Relaxed point defects in Sn3Ge20 (Pm-3n)

Each is one defect in a periodic cell, named by the atoms that it adds and removes. Nearby atoms may have rearranged, and its site needn't be the most stable one. Unless it was free, the lattice is the bulk crystal's, which may come from another functional.

One Ge vacancy (Ge79Sn12, charge -4), loosely relaxed in r2SCAN+rVV10:
91
Lattice="10.7844 10.7844 0 10.7844 0 -10.7844 0 10.7844 -10.7844" pbc="T T T"
Ge 12.747 12.869 -19.571
Ge 19.581 19.642 -19.564
Ge 16.148 14.967 -19.362
Ge 16.114 17.434 -19.366
Ge 12.018 10.849 -18.355
Ge 9.544 10.868 -18.353
Ge 14.161 14.272 -18.079
Ge 18.119 18.192 -18.15
Ge 12.529 16.135 -17.517
Ge 19.367 16.208 -17.41
Sn 8.076 10.821 -16.168
Sn 13.488 10.808 -16.175
Ge 17.421 12.975 -16.156
Ge 14.89 19.361 -16.19
Ge 17.361 19.43 -16.171
Ge 14.958 12.99 -16.15
Ge 12.943 16.169 -15.009
Ge 19.38 16.217 -14.945
Ge 7.342 7.408 -14.195
Ge 14.204 7.393 -14.19
Ge 7.4 14.235 -14.163
Ge 14.19 14.216 -14.173
Ge 18.162 14.228 -14.179
Ge 14.159 18.146 -14.183
Ge 9.549 10.806 -13.986
Ge 12.018 10.791 -13.994
Sn 10.784 5.423 -13.5
Sn 10.782 16.192 -13.484
Ge 16.178 14.969 -12.937
Ge 16.152 17.435 -12.945
Ge 8.802 8.818 -12.752
Ge 12.746 8.801 -12.763
Ge 19.625 12.827 -12.755
Ge 8.812 12.786 -12.74
Ge 12.771 12.763 -12.736
Ge 12.754 19.602 -12.748
Ge 10.802 3.297 -11.955
Ge 10.77 7.576 -11.956
Ge 10.796 14.022 -11.996
Ge 10.773 18.365 -11.996
Sn 5.395 8.109 -10.76
Sn 16.164 8.124 -10.761
Ge 13.962 9.531 -10.756
Ge 3.217 9.574 -10.769
Ge 7.582 9.566 -10.759
Ge 18.345 9.612 -10.762
Ge 3.193 12.045 -10.75
Ge 7.561 12.034 -10.765
Ge 14.017 12 -10.764
Sn 5.383 13.501 -10.76
Sn 16.2 13.488 -10.763
Ge 18.404 12.082 -10.749
Ge 10.752 7.179 -9.461
Ge 10.792 14.003 -9.526
Ge 10.778 18.388 -9.524
Sn 10.811 3.955 -9.291
Ge 8.857 2.117 -8.779
Ge 8.867 8.739 -8.829
Ge 12.669 8.7 -8.822
Ge 1.978 8.839 -8.78
Ge 12.772 12.748 -8.785
Ge 8.808 12.766 -8.779
Ge 5.437 4.173 -8.578
Ge 5.436 6.638 -8.582
Sn 10.784 16.196 -8.068
Ge 12.023 10.734 -7.578
Ge 9.556 10.755 -7.576
Ge 3.432 7.394 -7.373
Ge 7.364 14.213 -7.367
Ge 14.222 14.199 -7.361
Ge 7.444 3.524 -7.305
Ge 7.469 7.303 -7.335
Ge 14.069 7.272 -7.341
Ge 9.051 5.408 -6.73
Ge 2.2 5.408 -6.626
Ge 4.186 2.179 -5.376
Ge 6.651 2.228 -5.369
Ge 4.178 8.633 -5.388
Ge 6.649 8.596 -5.401
Sn 8.097 10.794 -5.387
Sn 13.482 10.781 -5.388
Ge 2.191 5.411 -4.161
Ge 8.622 5.417 -4.226
Ge 3.432 3.429 -3.402
Ge 7.389 7.384 -3.403
Ge 9.552 10.823 -3.198
Ge 12.021 10.809 -3.197
Ge 5.41 4.188 -2.154
Ge 5.398 6.655 -2.158
Ge 1.968 2.021 -1.96
Ge 8.799 8.84 -1.954

One Ge vacancy (Ge79Sn12, charge +1, atomic moments summing to 0.5 μB), loosely relaxed in r2SCAN+rVV10:
91
Lattice="10.7844 10.7844 0 10.7844 0 -10.7844 0 10.7844 -10.7844" pbc="T T T"
Ge 19.594 19.636 -19.587
Ge 12.816 12.83 -19.468
Ge 16.236 14.975 -19.397
Ge 16.177 17.431 -19.394
Ge 9.555 10.853 -18.35
Ge 11.998 10.8 -18.318
Ge 18.156 18.191 -18.156
Ge 14.299 14.273 -18.08
Ge 12.892 16.15 -17.406
Ge 19.4 16.203 -17.436
Sn 8.066 10.803 -16.179
Sn 13.508 10.794 -16.164
Ge 17.456 12.957 -16.186
Ge 14.913 19.379 -16.183
Ge 17.375 19.411 -16.183
Ge 15.001 12.954 -16.144
Ge 19.38 16.206 -14.984
Ge 12.939 16.167 -14.93
Ge 7.346 7.385 -14.213
Ge 14.205 7.373 -14.203
Ge 7.372 14.203 -14.174
Ge 14.205 14.2 -14.184
Ge 18.16 14.228 -14.215
Ge 14.174 18.155 -14.187
Ge 9.553 10.792 -14.008
Ge 12.014 10.782 -14.002
Sn 10.785 5.428 -13.569
Sn 10.789 16.177 -13.435
Ge 16.192 14.962 -12.959
Ge 16.163 17.424 -12.954
Ge 8.798 8.801 -12.786
Ge 12.756 8.792 -12.785
Ge 12.779 12.748 -12.754
Ge 8.801 12.76 -12.757
Ge 19.579 12.785 -12.807
Ge 12.756 19.6 -12.752
Ge 10.778 3.251 -12.128
Ge 10.774 7.553 -12.055
Ge 10.79 13.987 -12.005
Ge 10.777 18.373 -11.996
Sn 5.39 8.123 -10.778
Sn 16.181 8.123 -10.776
Ge 7.599 9.532 -10.785
Ge 13.967 9.508 -10.778
Ge 3.2 9.594 -10.765
Ge 18.365 9.616 -10.775
Ge 7.561 11.995 -10.774
Ge 14.019 11.974 -10.778
Ge 3.16 12.073 -10.765
Ge 18.433 12.097 -10.753
Sn 5.385 13.483 -10.774
Sn 16.197 13.473 -10.784
Ge 10.779 7.312 -9.59
Ge 10.795 13.983 -9.547
Ge 10.782 18.378 -9.536
Ge 8.85 8.705 -8.834
Ge 12.72 8.686 -8.818
Ge 1.974 8.827 -8.786
Ge 8.821 12.735 -8.8
Ge 12.764 12.717 -8.812
Ge 8.841 2.152 -8.711
Ge 5.338 4.178 -8.625
Ge 5.379 6.638 -8.614
Sn 10.741 4.874 -8.202
Sn 10.79 16.181 -8.105
Ge 9.563 10.722 -7.602
Ge 12.009 10.708 -7.603
Ge 14.168 7.332 -7.372
Ge 3.41 7.387 -7.369
Ge 7.382 7.355 -7.371
Ge 7.413 14.199 -7.382
Ge 14.173 14.177 -7.373
Ge 7.274 3.505 -7.303
Ge 2.177 5.396 -6.646
Ge 8.637 5.39 -6.599
Ge 4.139 2.161 -5.394
Ge 6.592 2.172 -5.361
Ge 4.175 8.616 -5.395
Ge 6.635 8.6 -5.396
Sn 8.107 10.771 -5.414
Sn 13.457 10.762 -5.412
Ge 2.195 5.404 -4.194
Ge 8.63 5.391 -4.129
Ge 3.43 3.433 -3.429
Ge 7.38 7.379 -3.409
Ge 9.558 10.789 -3.228
Ge 12.012 10.778 -3.22
Ge 5.393 4.18 -2.165
Ge 5.397 6.643 -2.168
Ge 1.98 1.999 -2.014
Ge 8.804 8.83 -1.973

One Ge vacancy (Ge79Sn12, charge -1, atomic moments summing to 0.6 μB), loosely relaxed in r2SCAN+rVV10:
91
Lattice="10.7844 10.7844 0 10.7844 0 -10.7844 0 10.7844 -10.7844" pbc="T T T"
Ge 19.592 19.674 -19.59
Ge 12.744 12.999 -19.545
Ge 16.249 14.963 -19.387
Ge 16.184 17.424 -19.398
Ge 9.547 10.93 -18.388
Ge 12.008 10.914 -18.377
Ge 18.164 18.202 -18.164
Ge 14.315 14.256 -18.077
Ge 12.878 16.127 -17.417
Ge 19.404 16.208 -17.434
Sn 8.083 10.813 -16.195
Sn 13.489 10.811 -16.194
Ge 17.463 12.951 -16.173
Ge 14.918 19.373 -16.185
Ge 17.385 19.417 -16.185
Ge 15.008 12.952 -16.139
Ge 19.398 16.204 -14.978
Ge 12.948 16.165 -14.936
Ge 7.359 7.384 -14.217
Ge 14.192 7.369 -14.208
Ge 7.368 14.203 -14.168
Ge 14.213 14.196 -14.179
Ge 18.179 14.224 -14.208
Ge 14.178 18.156 -14.182
Ge 9.553 10.787 -14.012
Ge 12.019 10.776 -14.011
Sn 10.779 5.284 -13.504
Sn 10.789 16.182 -13.44
Ge 16.201 14.953 -12.953
Ge 16.172 17.42 -12.957
Ge 8.812 8.792 -12.783
Ge 12.737 8.778 -12.785
Ge 12.78 12.744 -12.753
Ge 8.802 12.757 -12.755
Ge 19.689 12.858 -12.8
Ge 12.766 19.618 -12.751
Ge 10.771 7.497 -12.081
Ge 10.792 13.986 -12.006
Ge 10.782 18.388 -12.001
Ge 10.787 3.299 -11.728
Sn 5.387 8.125 -10.781
Sn 16.182 8.12 -10.784
Ge 7.611 9.52 -10.78
Ge 13.954 9.495 -10.778
Ge 3.214 9.625 -10.767
Ge 18.352 9.636 -10.781
Ge 7.562 11.99 -10.771
Ge 14.015 11.968 -10.776
Ge 3.131 12.109 -10.797
Ge 18.445 12.118 -10.805
Sn 5.379 13.471 -10.769
Sn 16.198 13.465 -10.781
Ge 10.784 7.237 -9.607
Ge 10.794 13.98 -9.544
Ge 10.783 18.409 -9.537
Ge 8.839 2.231 -8.776
Ge 8.867 8.666 -8.837
Ge 12.711 8.65 -8.821
Ge 1.97 8.88 -8.787
Ge 8.825 12.722 -8.795
Ge 12.759 12.707 -8.807
Ge 5.328 4.171 -8.619
Ge 5.374 6.636 -8.613
Sn 10.769 4.669 -8.304
Sn 10.791 16.197 -8.114
Ge 9.563 10.698 -7.602
Ge 12.013 10.686 -7.604
Ge 7.393 7.322 -7.366
Ge 14.169 7.307 -7.367
Ge 3.4 7.407 -7.377
Ge 7.427 14.191 -7.372
Ge 14.161 14.175 -7.366
Ge 7.259 3.469 -7.305
Ge 8.67 5.343 -6.625
Ge 2.175 5.407 -6.644
Ge 4.13 2.159 -5.383
Ge 4.164 8.627 -5.395
Ge 6.633 8.593 -5.402
Sn 8.112 10.764 -5.406
Sn 13.456 10.754 -5.406
Ge 6.583 2.166 -5.349
Ge 2.17 5.402 -4.188
Ge 8.627 5.388 -4.145
Ge 3.405 3.429 -3.424
Ge 7.379 7.377 -3.408
Ge 9.557 10.814 -3.218
Ge 12.011 10.801 -3.215
Ge 5.38 4.169 -2.164
Ge 5.388 6.634 -2.176
Ge 1.886 2.058 -2.001
Ge 8.799 8.841 -1.972

One Ge vacancy (Ge79Sn12, charge -3, atomic moments summing to 0.6 μB), loosely relaxed in r2SCAN+rVV10:
91
Lattice="10.7844 10.7844 0 10.7844 0 -10.7844 0 10.7844 -10.7844" pbc="T T T"
Ge 12.74 12.95 -19.555
Ge 19.584 19.657 -19.567
Ge 16.165 14.972 -19.356
Ge 16.139 17.436 -19.368
Ge 9.542 10.895 -18.364
Ge 12.011 10.893 -18.368
Ge 14.167 14.328 -18.057
Ge 18.134 18.201 -18.149
Ge 12.544 16.182 -17.464
Ge 19.373 16.207 -17.424
Sn 8.078 10.828 -16.173
Sn 13.492 10.824 -16.187
Ge 17.421 12.964 -16.159
Ge 14.906 19.372 -16.168
Ge 17.374 19.433 -16.169
Ge 14.957 13.005 -16.147
Ge 12.952 16.185 -14.97
Ge 19.373 16.213 -14.965
Ge 7.349 7.403 -14.2
Ge 14.213 7.392 -14.203
Ge 14.194 14.22 -14.161
Ge 18.161 14.228 -14.187
Ge 14.171 18.161 -14.159
Ge 7.389 14.224 -14.145
Ge 9.552 10.806 -13.996
Ge 12.021 10.795 -14.004
Sn 10.786 5.42 -13.556
Sn 10.788 16.192 -13.454
Ge 16.184 14.973 -12.937
Ge 16.167 17.439 -12.934
Ge 8.807 8.815 -12.767
Ge 12.759 8.806 -12.781
Ge 19.621 12.827 -12.762
Ge 8.806 12.774 -12.732
Ge 12.77 12.761 -12.737
Ge 12.759 19.619 -12.733
Ge 10.788 3.322 -11.996
Ge 10.783 7.567 -12.033
Ge 10.791 14.01 -11.986
Ge 10.778 18.378 -11.986
Sn 5.399 8.122 -10.751
Sn 16.17 8.118 -10.766
Ge 7.611 9.536 -10.755
Ge 13.965 9.522 -10.763
Ge 3.22 9.607 -10.755
Ge 18.345 9.614 -10.765
Ge 7.561 12.008 -10.756
Ge 14.012 11.994 -10.765
Ge 18.396 12.086 -10.759
Sn 16.19 13.488 -10.767
Ge 3.166 12.081 -10.745
Sn 5.381 13.492 -10.747
Ge 10.807 7.181 -9.561
Ge 10.79 13.985 -9.519
Ge 10.782 18.402 -9.518
Sn 10.745 3.984 -9.34
Ge 8.792 2.143 -8.763
Ge 8.879 8.663 -8.821
Ge 12.724 8.665 -8.808
Ge 1.976 8.865 -8.773
Ge 8.811 12.739 -8.772
Ge 12.769 12.727 -8.783
Ge 5.402 4.17 -8.584
Ge 5.426 6.634 -8.581
Sn 10.785 16.195 -8.082
Ge 9.561 10.71 -7.588
Ge 12.022 10.701 -7.587
Ge 3.428 7.406 -7.373
Ge 7.375 14.202 -7.365
Ge 14.202 14.188 -7.358
Ge 7.377 3.514 -7.28
Ge 7.472 7.249 -7.321
Ge 14.116 7.266 -7.311
Ge 9.011 5.333 -6.691
Ge 2.197 5.412 -6.641
Ge 4.164 2.175 -5.367
Ge 4.185 8.644 -5.394
Ge 6.658 8.579 -5.403
Sn 8.098 10.778 -5.396
Sn 13.473 10.773 -5.389
Ge 6.625 2.213 -5.343
Ge 2.2 5.416 -4.182
Ge 8.631 5.397 -4.191
Ge 3.424 3.437 -3.401
Ge 7.394 7.375 -3.398
Ge 9.552 10.822 -3.202
Ge 12.017 10.814 -3.197
Ge 5.4 6.648 -2.163
Ge 5.399 4.183 -2.141
Ge 1.956 2.034 -1.966
Ge 8.801 8.843 -1.955

One interstitial Sn atom (Ge80Sn13, charge -1, atomic moments summing to 0.5 μB), relaxed in r2SCAN+rVV10:
93
Lattice="10.7844 10.7844 0 10.7844 0 -10.7844 0 10.7844 -10.7844" pbc="T T T"
Ge 12.778 12.776 -19.581
Ge 19.578 19.578 -19.58
Ge 16.188 14.944 -19.418
Ge 16.168 17.408 -19.415
Ge 9.554 10.786 -18.372
Ge 12.023 10.783 -18.369
Ge 14.225 14.213 -18.148
Ge 18.131 18.14 -18.145
Ge 12.966 16.184 -17.419
Ge 19.387 16.169 -17.416
Sn 8.092 10.781 -16.184
Sn 13.482 10.786 -16.182
Ge 14.955 12.963 -16.178
Ge 17.416 12.956 -16.19
Ge 14.94 19.394 -16.191
Ge 17.401 19.389 -16.175
Ge 12.951 16.163 -14.956
Ge 19.402 16.183 -14.952
Ge 7.376 7.374 -14.199
Ge 14.196 7.376 -14.193
Ge 7.379 14.187 -14.195
Ge 14.194 14.19 -14.201
Ge 18.153 14.21 -14.218
Ge 14.202 18.136 -14.221
Ge 9.555 10.783 -14.008
Ge 12.016 10.78 -14.007
Sn 10.79 5.389 -13.485
Sn 10.781 16.178 -13.482
Ge 16.176 14.944 -12.973
Ge 16.178 17.403 -12.973
Ge 8.811 8.806 -12.762
Ge 12.765 8.802 -12.772
Ge 8.806 12.762 -12.774
Ge 12.761 12.757 -12.764
Ge 19.574 12.78 -12.783
Ge 12.781 19.568 -12.783
Ge 10.784 3.203 -12.022
Ge 10.788 7.566 -12.02
Ge 10.783 13.999 -12.022
Ge 10.785 18.366 -12.017
Sn 5.4 8.078 -10.79
Sn 16.199 8.118 -10.789
Ge 3.221 9.532 -10.79
Ge 7.576 9.554 -10.789
Ge 14.009 9.553 -10.79
Ge 18.407 9.576 -10.788
Ge 3.163 11.991 -10.788
Ge 7.562 12.014 -10.792
Ge 13.996 12.013 -10.79
Ge 18.35 12.035 -10.79
Sn 5.372 13.449 -10.792
Sn 16.171 13.489 -10.789
Ge 10.786 3.199 -9.563
Ge 10.789 7.567 -9.557
Ge 10.783 14 -9.559
Ge 10.786 18.364 -9.557
Ge 8.792 1.997 -8.798
Ge 1.996 8.787 -8.796
Ge 8.81 8.808 -8.814
Ge 12.766 8.806 -8.808
Ge 8.806 12.761 -8.808
Ge 12.76 12.76 -8.816
Ge 5.394 4.164 -8.606
Ge 5.395 6.622 -8.606
Sn 10.791 5.387 -8.099
Sn 10.781 16.178 -8.095
Ge 9.557 10.785 -7.571
Ge 12.017 10.783 -7.57
Ge 7.37 3.428 -7.361
Ge 3.418 7.357 -7.362
Ge 7.378 7.373 -7.377
Ge 14.193 7.378 -7.389
Ge 7.376 14.19 -7.389
Ge 14.196 14.192 -7.381
Ge 2.17 5.383 -6.629
Ge 8.622 5.399 -6.626
Ge 4.171 2.177 -5.405
Ge 6.632 2.169 -5.393
Ge 4.157 8.612 -5.391
Ge 6.618 8.603 -5.402
Sn 8.088 10.781 -5.397
Sn 13.482 10.784 -5.394
Ge 2.183 5.398 -4.165
Ge 8.606 5.383 -4.163
Ge 3.439 3.427 -3.434
Ge 7.347 7.353 -3.431
Ge 9.548 10.783 -3.21
Ge 12.018 10.781 -3.207
Ge 5.405 4.157 -2.167
Ge 5.383 6.622 -2.162
Ge 1.992 1.988 -1.997
Ge 8.793 8.791 -1.996
Sn 10.786 10.783 -0.013

One interstitial Ge atom (Ge81Sn12, charge +2), loosely relaxed in r2SCAN+rVV10:
93
Lattice="10.7844 10.7844 0 10.7844 0 -10.7844 0 10.7844 -10.7844" pbc="T T T"
Ge 12.768 12.761 -19.577
Ge 19.576 19.597 -19.582
Ge 16.18 14.947 -19.381
Ge 16.172 17.406 -19.392
Ge 9.552 10.791 -18.348
Ge 12.012 10.781 -18.343
Ge 18.147 18.158 -18.152
Ge 14.21 14.189 -18.144
Ge 12.953 16.161 -17.417
Ge 19.389 16.186 -17.404
Sn 8.097 10.788 -16.17
Sn 13.471 10.783 -16.166
Ge 14.948 12.953 -16.166
Ge 17.405 12.996 -16.154
Ge 14.967 19.347 -16.186
Ge 17.419 19.393 -16.172
Ge 12.923 16.132 -14.957
Ge 19.402 16.202 -14.942
Ge 7.37 7.385 -14.19
Ge 14.174 7.363 -14.178
Ge 7.381 14.207 -14.181
Ge 14.192 14.181 -14.193
Ge 18.157 14.236 -14.186
Ge 14.224 18.075 -14.236
Ge 9.55 10.792 -13.991
Ge 12.008 10.781 -13.992
Sn 10.786 5.406 -13.483
Sn 10.763 16.166 -13.485
Ge 16.168 14.934 -12.944
Ge 16.185 17.392 -12.944
Ge 8.796 8.817 -12.75
Ge 12.748 8.802 -12.758
Ge 8.808 12.774 -12.758
Ge 12.763 12.754 -12.751
Ge 12.78 19.529 -12.796
Ge 19.581 12.793 -12.748
Ge 10.79 3.235 -12.001
Ge 10.772 7.572 -12.004
Ge 10.788 14.001 -11.998
Ge 10.748 18.349 -11.991
Sn 5.401 8.068 -10.774
Sn 16.16 8.091 -10.775
Ge 3.209 9.54 -10.77
Ge 13.993 9.547 -10.779
Ge 7.56 9.567 -10.773
Ge 18.328 9.567 -10.767
Ge 3.225 12.007 -10.773
Ge 7.57 12.025 -10.775
Ge 14 12.004 -10.777
Ge 18.343 12.026 -10.771
Sn 5.41 13.497 -10.779
Sn 16.171 13.477 -10.77
Ge 10.79 3.22 -9.538
Ge 10.774 7.571 -9.544
Ge 10.785 14 -9.54
Ge 10.772 18.348 -9.525
Ge 8.81 1.987 -8.795
Ge 1.969 8.792 -8.778
Ge 8.793 8.808 -8.795
Ge 12.758 8.792 -8.797
Ge 8.803 12.776 -8.787
Ge 12.766 12.759 -8.802
Ge 5.4 4.162 -8.602
Ge 5.379 6.62 -8.591
Sn 10.777 5.399 -8.083
Sn 10.778 16.168 -8.075
Ge 9.542 10.789 -7.559
Ge 12.003 10.777 -7.571
Ge 7.386 3.428 -7.371
Ge 3.401 7.362 -7.358
Ge 7.358 7.378 -7.361
Ge 14.186 7.352 -7.382
Ge 7.375 14.207 -7.363
Ge 14.201 14.2 -7.376
Ge 2.165 5.384 -6.622
Ge 8.61 5.409 -6.618
Sn 13.589 10.77 -5.478
Ge 4.211 2.19 -5.411
Ge 6.663 2.185 -5.389
Ge 4.127 8.606 -5.378
Ge 6.581 8.611 -5.393
Sn 8.025 10.796 -5.418
Ge 2.171 5.384 -4.164
Ge 8.588 5.411 -4.16
Ge 3.458 3.436 -3.451
Ge 7.329 7.369 -3.425
Ge 12.011 10.781 -3.334
Ge 9.517 10.794 -3.219
Ge 5.406 4.173 -2.162
Ge 5.367 6.628 -2.161
Ge 1.995 2.001 -1.997
Ge 8.757 8.798 -1.97
Ge 11.208 10.673 -0.843

One interstitial Ge atom (Ge81Sn12, charge -4), relaxed in r2SCAN+rVV10:
93
Lattice="10.7844 10.7844 0 10.7844 0 -10.7844 0 10.7844 -10.7844" pbc="T T T"
Ge 12.767 12.709 -19.585
Ge 19.575 19.579 -19.628
Ge 16.26 14.971 -19.268
Ge 16.224 17.405 -19.291
Ge 12.008 10.74 -18.355
Ge 9.535 10.744 -18.346
Ge 14.211 14.191 -18.146
Ge 18.209 18.17 -18.12
Ge 12.935 16.158 -17.438
Ge 19.39 16.178 -17.298
Sn 8.084 10.774 -16.157
Sn 13.486 10.779 -16.183
Ge 14.969 12.958 -16.17
Ge 17.443 12.985 -16.171
Ge 14.951 19.367 -16.172
Ge 17.425 19.368 -16.141
Ge 12.948 16.165 -14.955
Ge 19.839 16.17 -14.829
Ge 7.452 7.235 -14.254
Ge 18.245 14.312 -14.253
Ge 14.194 7.373 -14.247
Ge 7.453 14.164 -14.226
Ge 14.211 14.199 -14.194
Ge 14.211 18.127 -14.187
Ge 9.526 10.805 -13.974
Ge 12.005 10.789 -14.008
Sn 10.763 16.156 -13.495
Ge 16.222 14.936 -12.985
Ge 16.218 17.391 -12.977
Ge 8.712 8.809 -12.8
Ge 12.755 8.811 -12.78
Ge 19.505 12.737 -12.824
Ge 12.754 12.765 -12.765
Ge 12.778 19.568 -12.767
Ge 8.716 12.719 -12.658
Sn 11.668 5.377 -12.579
Ge 10.72 3.053 -12.016
Ge 10.708 7.692 -12.012
Ge 10.743 13.977 -12.033
Ge 10.781 18.335 -12.027
Sn 16.053 7.86 -10.799
Sn 5.458 8.086 -10.802
Ge 3.27 9.54 -10.793
Ge 14.02 9.513 -10.799
Ge 18.255 9.466 -10.804
Ge 7.57 9.678 -10.802
Ge 18.321 11.947 -10.803
Ge 3.247 12.031 -10.797
Ge 14 11.992 -10.795
Ge 7.106 12.145 -10.806
Sn 16.183 13.468 -10.805
Sn 4.533 14.352 -10.792
Ge 13.467 5.586 -10.538
Ge 10.746 3.039 -9.581
Ge 10.734 7.697 -9.581
Ge 10.737 13.981 -9.574
Ge 10.777 18.325 -9.568
Ge 8.712 12.723 -8.949
Ge 8.746 1.916 -8.789
Ge 1.983 8.778 -8.827
Ge 8.739 8.84 -8.813
Ge 12.769 8.8 -8.81
Ge 12.744 12.768 -8.835
Ge 5.401 4.151 -8.622
Ge 5.398 6.606 -8.626
Sn 11.051 5.369 -8.474
Sn 10.713 16.153 -8.094
Ge 9.521 10.823 -7.615
Ge 12 10.786 -7.596
Ge 7.412 3.456 -7.385
Ge 3.399 7.337 -7.396
Ge 7.408 7.309 -7.384
Ge 14.191 7.354 -7.375
Ge 7.465 14.174 -7.375
Ge 14.185 14.203 -7.39
Ge 8.83 5.385 -6.753
Ge 2.113 5.38 -6.626
Ge 4.181 2.149 -5.441
Ge 6.654 2.178 -5.425
Ge 4.165 8.607 -5.439
Ge 6.637 8.598 -5.447
Sn 8.084 10.793 -5.428
Sn 13.484 10.754 -5.426
Ge 8.634 5.382 -4.261
Ge 2.138 5.375 -4.128
Ge 3.427 3.389 -3.479
Ge 7.416 7.375 -3.48
Ge 12.012 10.739 -3.248
Ge 9.538 10.765 -3.239
Ge 5.453 4.182 -2.328
Ge 5.417 6.62 -2.308
Ge 1.973 1.913 -2.002
Ge 8.792 8.795 -1.981

One interstitial Ge atom (Ge81Sn12, charge +1, atomic moments summing to 0.5 μB), loosely relaxed in r2SCAN+rVV10:
93
Lattice="10.7844 10.7844 0 10.7844 0 -10.7844 0 10.7844 -10.7844" pbc="T T T"
Ge 12.77 12.763 -19.584
Ge 19.58 19.599 -19.59
Ge 16.187 14.953 -19.397
Ge 16.172 17.413 -19.396
Ge 9.551 10.79 -18.351
Ge 12.013 10.782 -18.353
Ge 14.213 14.199 -18.154
Ge 18.149 18.16 -18.155
Ge 12.961 16.168 -17.414
Ge 19.388 16.183 -17.408
Sn 8.093 10.786 -16.171
Sn 13.474 10.787 -16.174
Ge 14.948 12.963 -16.176
Ge 17.407 12.976 -16.171
Ge 14.959 19.365 -16.18
Ge 17.414 19.392 -16.174
Ge 12.932 16.146 -14.952
Ge 19.399 16.195 -14.945
Ge 7.369 7.381 -14.193
Ge 14.175 7.375 -14.191
Ge 7.372 14.203 -14.179
Ge 14.191 14.184 -14.197
Ge 18.156 14.222 -14.198
Ge 14.22 18.098 -14.223
Ge 9.55 10.79 -13.994
Ge 12.009 10.781 -13.998
Sn 10.786 5.402 -13.485
Sn 10.765 16.164 -13.482
Ge 16.171 14.934 -12.955
Ge 16.186 17.393 -12.945
Ge 8.799 8.814 -12.752
Ge 12.75 8.802 -12.762
Ge 8.803 12.769 -12.761
Ge 12.761 12.754 -12.755
Ge 19.575 12.78 -12.761
Ge 12.768 19.544 -12.787
Ge 10.782 3.229 -12.005
Ge 10.775 7.57 -12.006
Ge 10.784 13.997 -12.006
Ge 10.751 18.349 -12.005
Sn 5.402 8.069 -10.774
Sn 16.167 8.092 -10.784
Ge 3.219 9.545 -10.776
Ge 13.995 9.546 -10.78
Ge 7.564 9.567 -10.776
Ge 18.344 9.562 -10.784
Ge 3.212 12.006 -10.779
Ge 7.571 12.024 -10.775
Ge 13.998 12.003 -10.779
Ge 18.347 12.022 -10.777
Sn 5.403 13.482 -10.781
Sn 16.172 13.476 -10.776
Ge 10.79 3.221 -9.541
Ge 10.777 7.569 -9.542
Ge 10.785 13.998 -9.545
Ge 10.776 18.35 -9.539
Ge 8.808 1.988 -8.797
Ge 1.978 8.794 -8.79
Ge 8.797 8.811 -8.802
Ge 12.76 8.797 -8.794
Ge 8.806 12.772 -8.791
Ge 12.763 12.754 -8.802
Ge 5.4 4.158 -8.604
Ge 5.386 6.617 -8.596
Sn 10.781 5.397 -8.08
Sn 10.779 16.171 -8.081
Ge 9.543 10.789 -7.56
Ge 12.005 10.777 -7.557
Ge 7.383 3.424 -7.37
Ge 3.405 7.361 -7.365
Ge 7.364 7.377 -7.365
Ge 14.19 7.362 -7.379
Ge 7.374 14.205 -7.37
Ge 14.201 14.193 -7.378
Ge 2.169 5.383 -6.629
Ge 8.609 5.403 -6.619
Ge 4.2 2.188 -5.407
Ge 6.654 2.183 -5.387
Ge 4.135 8.611 -5.387
Ge 6.592 8.61 -5.396
Sn 8.052 10.791 -5.405
Sn 13.554 10.778 -5.428
Ge 2.172 5.395 -4.17
Ge 8.589 5.401 -4.158
Ge 3.442 3.435 -3.45
Ge 7.33 7.366 -3.423
Ge 11.985 10.778 -3.272
Ge 9.51 10.782 -3.206
Ge 5.394 4.166 -2.158
Ge 5.364 6.624 -2.172
Ge 1.993 2 -1.984
Ge 8.768 8.793 -1.986
Ge 11.213 10.705 -0.666
